Relaxed structures: R-3m LiPb(10-11) on Im-3m W(100)

4 cells of LiPb(10-11) on 5 of W(100), with [01-1-1] along [02-1]; the film is strained by +0.4% and +0.2% in the plane and −0.2% along its normal. The learned potential PET-MAD placed the film on the substrate, for up to three pairs of terminations. DFT then relaxed up to 6 Å on each side of the interface, with the rest of the substrate held and the rest of the film rigid, and the same atoms of each slab alone.

The interface (16 Li, 16 Pb and 40 W atoms), relaxed in r2SCAN+rVV10:
72
Lattice="3.1589 6.3177 0 -6.3177 3.1589 0 0 0 38.4" pbc="T T F"
W -1.573 1.579 7.085
W -4.732 4.738 7.085
W -1.573 4.738 7.085
W 1.586 4.738 7.085
W -1.573 7.897 7.085
W -6.315 3.159 8.48
W -3.156 3.159 8.48
W 0.002 3.159 8.48
W -3.156 6.318 8.48
W 0.002 6.318 8.48
W -1.579 1.58 10.13
W -4.738 4.738 10.13
W -1.579 4.738 10.13
W 1.58 4.738 10.13
W -1.579 7.897 10.13
W 0 0 11.674
W -3.159 3.159 11.674
W 0 3.159 11.674
W -3.159 6.318 11.674
W 0 6.318 11.674
W -1.579 1.58 13.278
W -4.747 4.746 13.275
W -1.587 4.729 13.275
W 1.587 4.748 13.275
W -1.57 7.889 13.275
W -3.159 6.318 14.783
W -3.171 3.138 14.855
W -6.306 3.18 14.855
W -0.021 3.171 14.855
W 0.021 6.306 14.855
W 1.633 4.724 16.447
W -4.724 4.791 16.447
W -1.632 4.752 16.447
W -1.593 7.844 16.447
W -1.579 1.579 16.476
W -3.159 6.319 17.858
W -3.386 3 17.981
W -6.091 3.318 17.981
W -0.158 3.385 17.98
W 0.159 6.09 17.981
Li -2.133 4.538 19.611
Li 2.135 4.941 19.615
Li -4.938 5.292 19.612
Li -1.377 7.342 19.613
Pb -1.579 1.579 20.112
Pb -4.739 3.158 20.995
Pb 0 4.735 20.995
Pb -3.158 6.316 21.395
Li 0.656 2.295 22.845
Li -2.296 3.811 22.843
Li 2.297 5.661 22.845
Li -0.653 7.178 22.843
Pb -1.577 1.579 24.765
Pb -4.736 3.158 24.765
Pb 0.002 4.738 24.765
Pb -3.156 6.317 24.765
Li 0.799 2.371 26.521
Li -2.36 3.95 26.521
Li 2.378 5.529 26.521
Li -0.781 7.109 26.521
Pb -1.57 1.583 28.264
Pb -4.728 3.163 28.264
Pb 0.01 4.742 28.264
Pb -3.149 6.322 28.264
Li 0.798 2.374 29.864
Li -2.361 3.954 29.864
Li 2.378 5.533 29.864
Li -0.781 7.113 29.864
Pb -1.578 1.584 31.602
Pb -4.737 3.163 31.602
Pb 0.002 4.743 31.602
Pb -3.157 6.322 31.602

The strained slab of R-3m LiPb(10-11) alone (16 Li and 16 Pb atoms), relaxed in r2SCAN+rVV10:
32
Lattice="3.1589 6.3177 0 -6.3177 3.1589 0 0 0 25.6" pbc="T T F"
Li 0.774 2.367 6.608
Li -2.385 3.946 6.608
Li 2.353 5.526 6.608
Li -0.806 7.105 6.608
Pb -1.596 1.577 8.153
Pb -4.754 3.156 8.153
Pb -0.016 4.736 8.153
Pb -3.175 6.315 8.153
Li 0.775 2.364 10.009
Li -2.384 3.944 10.009
Li 2.354 5.523 10.009
Li -0.804 7.103 10.009
Pb -1.592 1.573 11.837
Pb -4.751 3.153 11.837
Pb -0.013 4.732 11.837
Pb -3.172 6.312 11.837
Li 0.783 2.365 13.593
Li -2.376 3.945 13.593
Li 2.362 5.524 13.593
Li -0.796 7.104 13.593
Pb -1.585 1.578 15.335
Pb -4.744 3.158 15.335
Pb -0.006 4.737 15.335
Pb -3.165 6.316 15.335
Li 0.783 2.369 16.936
Li -2.376 3.949 16.936
Li 2.362 5.528 16.936
Li -0.797 7.107 16.936
Pb -1.593 1.579 18.673
Pb -4.752 3.158 18.673
Pb -0.014 4.737 18.673
Pb -3.173 6.317 18.673
